Relaxed surfaces of Ga4Fe7Al20 (Pm-3)

Miller indices refer to the conventional cell with roughly a = 7.6 Å. A slab's termination, or an adsorbate's site, needn't be the most stable one. Unless it was free, the lattice is the bulk crystal's, which may come from another functional.

A (100) slab (40 Al, 14 Fe and 8 Ga atoms), relaxed in r2SCAN with the first 25 atoms held:
62
Lattice="7.5573 0 0 0 7.5573 0 0 0 29.1284" pbc="T T F"
Fe 0 3.779 11.638
Al 2.343 0 11.764
Al 5.214 0 11.764
Ga 0 0 13.133
Fe 3.779 1.495 13.133
Al 1.368 2.343 13.133
Al 6.189 2.343 13.133
Ga 3.779 3.779 13.133
Al 1.368 5.214 13.133
Al 6.189 5.214 13.133
Fe 3.779 6.063 13.133
Al 2.343 0 14.501
Al 5.214 0 14.501
Fe 0 3.779 14.627
Al 0 1.368 15.476
Al 0 6.189 15.476
Al 2.427 2.427 15.559
Al 5.131 2.427 15.559
Al 2.427 5.131 15.559
Al 5.131 5.131 15.559
Fe 1.495 0 16.911
Ga 3.779 0 16.911
Fe 6.063 0 16.911
Ga 0 3.779 16.911
Fe 3.779 3.779 16.911
Fe 0 3.779 7.272
Al 0 1.344 7.928
Al 0 6.213 7.928
Al 2.238 2.418 8.044
Al 5.32 2.418 8.044
Al 2.238 5.139 8.044
Al 5.32 5.139 8.044
Ga 3.779 0 9.021
Fe 3.779 3.779 9.203
Fe 1.488 0 9.362
Fe 6.069 0 9.362
Ga 0 3.779 9.44
Al 2.438 2.412 10.688
Al 5.119 2.412 10.688
Al 2.438 5.145 10.688
Al 5.119 5.145 10.688
Al 0 1.367 10.775
Al 0 6.191 10.775
Al 2.446 2.433 18.271
Al 5.112 2.433 18.271
Al 2.446 5.125 18.271
Al 5.112 5.125 18.271
Al 0 1.376 18.351
Al 0 6.181 18.351
Al 2.329 0 19.195
Al 5.228 0 19.195
Fe 0 3.779 19.323
Fe 3.779 1.495 20.458
Fe 3.779 6.062 20.458
Al 1.432 2.286 20.703
Al 6.125 2.286 20.703
Al 1.432 5.271 20.703
Al 6.125 5.271 20.703
Ga 3.779 3.779 20.815
Ga 0 0 21.296
Al 2.458 0 21.819
Al 5.099 0 21.819

A (100) slab (80 Al, 28 Fe and 16 Ga atoms), relaxed in r2SCAN with the first 50 atoms held:
124
Lattice="7.5573 0 0 0 15.1147 0 0 0 29.2547" pbc="T T F"
Fe 3.779 0 11.638
Fe 3.779 7.557 11.638
Al 0 2.343 11.764
Al 0 5.214 11.764
Al 0 9.901 11.764
Al 0 12.771 11.764
Ga 0 0 13.133
Al 2.343 1.368 13.133
Al 5.214 1.368 13.133
Fe 1.495 3.779 13.133
Ga 3.779 3.779 13.133
Fe 6.063 3.779 13.133
Al 2.343 6.189 13.133
Al 5.214 6.189 13.133
Ga 0 7.557 13.133
Al 2.343 8.926 13.133
Al 5.214 8.926 13.133
Fe 1.495 11.336 13.133
Ga 3.779 11.336 13.133
Fe 6.063 11.336 13.133
Al 2.343 13.746 13.133
Al 5.214 13.746 13.133
Al 0 2.343 14.501
Al 0 5.214 14.501
Al 0 9.901 14.501
Al 0 12.771 14.501
Fe 3.779 0 14.627
Fe 3.779 7.557 14.627
Al 1.368 0 15.476
Al 6.189 0 15.476
Al 1.368 7.557 15.476
Al 6.189 7.557 15.476
Al 2.427 2.427 15.559
Al 5.131 2.427 15.559
Al 2.427 5.131 15.559
Al 5.131 5.131 15.559
Al 2.427 9.984 15.559
Al 5.131 9.984 15.559
Al 2.427 12.688 15.559
Al 5.131 12.688 15.559
Ga 3.779 0 16.911
Fe 0 1.495 16.911
Ga 0 3.779 16.911
Fe 3.779 3.779 16.911
Fe 0 6.063 16.911
Ga 3.779 7.557 16.911
Fe 0 9.052 16.911
Ga 0 11.336 16.911
Fe 3.779 11.336 16.911
Fe 0 13.62 16.911
Fe 3.779 0 7.289
Al 1.351 0 7.952
Al 6.206 0 7.952
Al 2.462 2.225 7.986
Al 5.095 2.225 7.986
Al 2.462 12.889 7.986
Al 5.095 12.889 7.986
Al 1.369 7.557 8.051
Al 6.188 7.557 8.051
Al 2.118 5.133 8.221
Al 5.439 5.133 8.221
Al 2.118 9.982 8.221
Al 5.439 9.982 8.221
Ga 0 3.698 9.108
Ga 0 11.417 9.108
Fe 3.779 3.844 9.197
Ga 3.779 7.557 9.154
Fe 3.779 11.271 9.197
Fe 0 6.037 9.349
Fe 0 9.078 9.349
Fe 0 1.467 9.391
Fe 0 13.648 9.391
Ga 3.779 0 9.451
Al 2.412 2.432 10.663
Al 5.146 2.432 10.663
Al 2.412 12.683 10.663
Al 5.146 12.683 10.663
Al 1.369 0 10.799
Al 6.189 0 10.799
Al 2.451 5.117 10.781
Al 5.106 5.117 10.781
Al 1.405 7.557 10.779
Al 6.152 7.557 10.779
Al 2.451 9.998 10.781
Al 5.106 9.998 10.781
Al 2.428 2.466 18.275
Al 5.129 2.466 18.275
Al 2.457 5.135 18.314
Al 5.101 5.135 18.314
Al 1.388 7.557 18.349
Al 6.169 7.557 18.349
Al 2.457 9.979 18.314
Al 5.101 9.979 18.314
Al 2.428 12.649 18.275
Al 5.129 12.649 18.275
Al 1.378 0 18.358
Al 6.179 0 18.358
Al 0 2.336 19.192
Al 0 5.233 19.208
Fe 3.779 7.557 19.186
Al 0 9.882 19.208
Al 0 12.779 19.192
Fe 3.779 0 19.328
Fe 1.488 3.784 20.449
Fe 6.07 3.784 20.449
Fe 1.488 11.331 20.449
Fe 6.07 11.331 20.449
Al 2.288 1.44 20.701
Al 5.269 1.44 20.701
Al 2.288 13.674 20.701
Al 5.269 13.674 20.701
Ga 3.779 3.793 20.842
Al 2.347 6.143 20.792
Al 5.211 6.143 20.792
Al 2.347 8.972 20.792
Al 5.211 8.972 20.792
Ga 3.779 11.322 20.842
Ga 0 0 21.275
Al 0 2.459 21.812
Ga 0 7.557 21.798
Al 0 12.655 21.812
Al 0 5.082 21.858
Al 0 10.033 21.858
Fe 3.779 7.557 21.999

A (210) slab (80 Al, 28 Fe and 16 Ga atoms), relaxed in r2SCAN with the first 50 atoms held:
124
Lattice="7.5573 0 0 0 16.8987 0 0 0 28.0108" pbc="T T F"
Fe 0 3.733 11.294
Al 0 8.243 11.734
Al 2.427 16.775 11.711
Al 5.131 16.775 11.711
Al 1.368 5.712 11.909
Al 6.189 5.712 11.909
Fe 3.779 14.187 11.962
Ga 0 1.69 12.316
Fe 3.779 1.69 12.316
Fe 1.495 10.139 12.316
Ga 3.779 10.139 12.316
Fe 6.063 10.139 12.316
Fe 3.779 6.091 12.669
Al 1.368 14.567 12.722
Al 6.189 14.567 12.722
Al 2.427 3.504 12.92
Al 5.131 3.504 12.92
Al 0 12.035 12.897
Fe 0 16.546 13.337
Al 2.343 7.983 13.393
Al 5.214 7.983 13.393
Al 0 4.052 13.829
Al 2.427 12.434 13.881
Al 5.131 12.434 13.881
Ga 0 6.759 14.005
Ga 3.779 15.209 14.005
Al 2.427 1.085 14.13
Al 5.131 1.085 14.13
Al 0 9.467 14.181
Al 2.343 5.536 14.617
Al 5.214 5.536 14.617
Fe 0 13.872 14.674
Al 0 1.484 15.113
Al 2.427 10.015 15.091
Al 5.131 10.015 15.091
Fe 3.779 7.428 15.342
Al 1.368 15.851 15.289
Al 6.189 15.851 15.289
Fe 1.495 3.38 15.695
Ga 3.779 3.38 15.695
Fe 6.063 3.38 15.695
Ga 0 11.829 15.695
Fe 3.779 11.829 15.695
Fe 3.779 16.23 16.048
Al 1.368 7.807 16.101
Al 6.189 7.807 16.101
Al 0 5.275 16.277
Al 2.427 13.643 16.3
Al 5.131 13.643 16.3
Fe 0 9.786 16.717
Ga 0 3.158 7.055
Al 0 0.592 7.257
Al 2.034 9.365 7.372
Al 5.524 9.365 7.372
Al 2.36 2.119 7.845
Al 5.197 2.119 7.845
Fe 0 10.493 8.09
Al 2.428 6.509 8.483
Al 5.13 6.509 8.483
Al 1.412 12.47 8.48
Al 6.145 12.47 8.48
Al 0 15.132 8.456
Fe 3.779 3.945 8.681
Fe 3.779 8.463 8.736
Ga 0 8.285 8.763
Ga 3.779 16.874 8.759
Fe 1.481 0.122 9.082
Fe 6.077 0.122 9.082
Al 1.331 4.353 9.267
Al 6.226 4.353 9.267
Fe 3.779 12.665 9.416
Al 0 1.942 9.642
Al 2.469 10.349 9.674
Al 5.088 10.349 9.674
Al 2.403 14.732 9.808
Al 5.154 14.732 9.808
Fe 0 6.361 9.968
Al 2.444 2.276 10.485
Al 5.113 2.276 10.485
Al 0 10.78 10.463
Ga 0 13.547 10.594
Ga 3.779 4.925 10.706
Al 2.421 7.889 10.729
Al 5.136 7.889 10.729
Al 0 16.227 10.871
Al 2.317 12.355 11.273
Al 5.24 12.355 11.273
Al 2.318 1.154 16.747
Al 5.239 1.154 16.747
Al 0 14.203 17.142
Al 2.428 5.701 17.314
Al 5.13 5.701 17.314
Ga 3.779 8.563 17.311
Ga 0 16.865 17.398
Al 0 2.689 17.514
Al 2.432 11.23 17.507
Al 5.126 11.23 17.507
Fe 0 7.161 18.004
Al 2.391 15.681 18.205
Al 5.166 15.681 18.205
Al 2.392 3.242 18.285
Al 5.166 3.242 18.285
Al 0 11.547 18.365
Fe 3.779 0.843 18.635
Al 1.372 9.106 18.698
Al 6.185 9.106 18.698
Fe 1.475 13.375 18.895
Fe 6.083 13.375 18.895
Ga 3.779 13.474 19.123
Ga 0 5.255 19.176
Fe 3.779 4.999 19.344
Fe 3.779 9.491 19.356
Al 1.395 1.059 19.547
Al 6.162 1.059 19.547
Al 2.453 7.016 19.642
Al 5.104 7.016 19.642
Al 0 15.283 19.591
Fe 0 3.057 19.859
Al 2.342 11.353 20.135
Al 5.215 11.353 20.135
Ga 3.779 2.311 20.448
Al 1.899 4.224 20.671
Al 5.658 4.224 20.671
Al 0 12.742 20.673

A (110) slab (40 Al, 14 Fe and 8 Ga atoms), relaxed in r2SCAN with the first 23 atoms held:
62
Lattice="7.5573 0 0 0 10.6877 0 0 0 24.1153" pbc="T T F"
Al 2.343 4.376 9.95
Al 5.214 4.376 9.95
Fe 3.779 6.401 10.039
Al 1.368 7.001 10.639
Al 6.189 7.001 10.639
Fe 0 9.073 10.597
Al 2.427 0 10.894
Al 5.131 0 10.894
Al 0 4.654 11.607
Al 0 0.689 11.701
Fe 1.495 2.672 11.654
Ga 3.779 2.672 11.654
Fe 6.063 2.672 11.654
Ga 3.779 8.016 11.654
Al 2.427 5.344 12.414
Al 5.131 5.344 12.414
Fe 0 6.959 12.711
Al 1.368 9.031 12.669
Al 6.189 9.031 12.669
Fe 3.779 9.631 13.269
Al 2.343 0.968 13.358
Al 5.214 0.968 13.358
Al 0 2.625 13.637
Al 2.055 0.425 7.145
Al 5.503 0.425 7.145
Al 1.426 3.644 7.299
Al 6.131 3.644 7.299
Fe 0 1.7 7.53
Al 2.357 6.192 7.977
Al 5.2 6.192 7.977
Fe 3.779 4.182 8.055
Al 0 7.816 8.284
Fe 3.779 0.015 8.784
Ga 0 5.327 8.871
Al 2.423 8.751 8.944
Al 5.134 8.751 8.944
Ga 0 10.581 8.891
Al 2.445 1.988 9.108
Al 5.112 1.988 9.108
Al 0 2.711 9.7
Al 2.374 3.417 14.301
Al 5.184 3.417 14.301
Al 2.431 7.298 14.342
Al 5.127 7.298 14.342
Fe 3.779 5.322 14.432
Ga 0 5.386 14.365
Ga 0 10.685 14.354
Al 0 8.035 14.854
Fe 3.779 1.21 15.276
Al 2.411 9.793 15.518
Al 5.146 9.793 15.518
Fe 0 3.677 15.846
Al 1.386 1.65 16.068
Al 6.172 1.65 16.068
Al 2.195 5.319 16.243
Al 5.362 5.319 16.243
Fe 1.472 7.762 16.634
Fe 6.085 7.762 16.634
Ga 3.779 3.142 16.66
Ga 3.779 7.638 16.895
Al 0 9.706 16.911
Al 0 5.963 17.171

A (201) slab (80 Al, 28 Fe and 16 Ga atoms), relaxed in r2SCAN with the first 45 atoms held:
124
Lattice="7.5573 0 0 0 16.8987 0 0 0 27.4531" pbc="T T F"
Al 0 6.935 11.468
Fe 3.779 12.182 11.471
Fe 0 9.471 11.787
Al 2.427 7.845 12.015
Al 5.131 7.845 12.015
Fe 1.495 5.07 12.14
Ga 3.779 5.07 12.14
Fe 6.063 5.07 12.14
Ga 0 13.519 12.14
Al 2.427 2.295 12.264
Al 5.131 2.295 12.264
Fe 0 0.668 12.493
Al 0 3.204 12.811
Fe 3.779 14.856 12.808
Al 2.427 10.263 13.225
Al 5.131 10.263 13.225
Al 1.368 15.615 13.188
Al 6.189 15.615 13.188
Al 2.343 12.907 13.363
Al 5.214 12.907 13.363
Al 0 11.247 13.624
Ga 3.779 0 13.829
Ga 0 8.449 13.829
Fe 3.779 8.449 13.829
Al 0 5.652 14.035
Al 2.343 3.992 14.295
Al 5.214 3.992 14.295
Al 2.427 6.635 14.434
Al 5.131 6.635 14.434
Al 1.368 1.284 14.471
Al 6.189 1.284 14.471
Al 0 13.695 14.847
Fe 3.779 2.043 14.851
Fe 0 16.23 15.166
Al 2.427 14.604 15.395
Al 5.131 14.604 15.395
Ga 0 3.38 15.519
Fe 1.495 11.829 15.519
Ga 3.779 11.829 15.519
Fe 6.063 11.829 15.519
Al 2.427 9.054 15.643
Al 5.131 9.054 15.643
Fe 0 7.428 15.872
Fe 3.779 4.717 16.188
Al 0 9.963 16.191
Fe 3.715 11.898 7.043
Al 7.4 9.036 7.405
Ga 3.794 3.042 7.469
Al 2.285 13.788 7.529
Al 5.188 7.234 7.574
Al 2.386 7.258 7.595
Al 1.422 4.6 7.681
Al 6.157 4.61 7.686
Al 1.676 11.163 7.732
Ga 5.923 11.448 7.662
Al 3.901 9.641 7.765
Al 0.007 0.14 7.958
Fe 3.78 5.312 8.274
Fe 0.007 2.768 8.484
Al 2.175 1.17 8.605
Al 5.375 1.156 8.579
Ga 0.013 6.743 8.575
Ga 3.782 15.728 8.732
Fe 1.483 15.463 8.928
Fe 6.06 15.487 8.999
Fe 7.517 10.779 9.149
Al 4.018 12.487 9.187
Al 7.549 13.401 9.212
Fe 3.778 8.011 9.569
Al 1.403 8.903 9.716
Al 6.121 8.9 9.766
Al 2.41 3.533 9.88
Al 5.171 3.522 9.872
Al 2.311 6.136 10.032
Al 5.239 6.131 10.032
Al 0.006 4.49 10.249
Ga 0.004 1.629 10.434
Fe 3.785 1.674 10.356
Ga 3.756 10.05 10.624
Al 2.362 14.101 10.808
Al 0.012 15.783 10.753
Al 5.215 14.157 10.877
Al 1.401 11.468 10.951
Al 6.157 11.473 10.997
Al 5.176 16.79 11.034
Al 2.44 16.752 11.052
Al 2.447 0.172 16.559
Al 5.111 0.172 16.559
Al 1.374 5.468 16.632
Al 6.183 5.468 16.632
Al 2.358 2.778 16.726
Al 5.2 2.778 16.726
Al 0 1.085 16.941
Ga 3.778 6.772 17.143
Ga 0.001 15.232 17.218
Fe 3.779 15.26 17.297
Al 0 12.451 17.402
Al 2.344 10.803 17.648
Al 5.214 10.803 17.648
Al 1.344 8.094 17.821
Al 6.214 8.094 17.821
Al 2.415 13.495 18.021
Al 5.143 13.495 18.021
Fe 3.778 8.77 18.213
Al 0.001 3.522 18.333
Fe -0.001 6.09 18.609
Fe 1.488 1.646 18.709
Fe 6.071 1.646 18.709
Al 2.432 4.256 18.916
Al 5.13 4.255 18.918
Ga 0 10.171 19.028
Al 2.347 16.131 18.963
Al 5.212 16.13 18.963
Ga 3.779 1.711 19.106
Fe 0 14.131 19.193
Fe 3.779 11.502 19.459
Al 0.001 16.8 19.598
Al 2.399 6.864 19.819
Al 5.157 6.864 19.818
Al 1.384 12.219 20.014
Al 6.173 12.219 20.014
Al 2.366 9.611 20.101
Al 5.19 9.611 20.102
Al -0.001 7.934 20.335
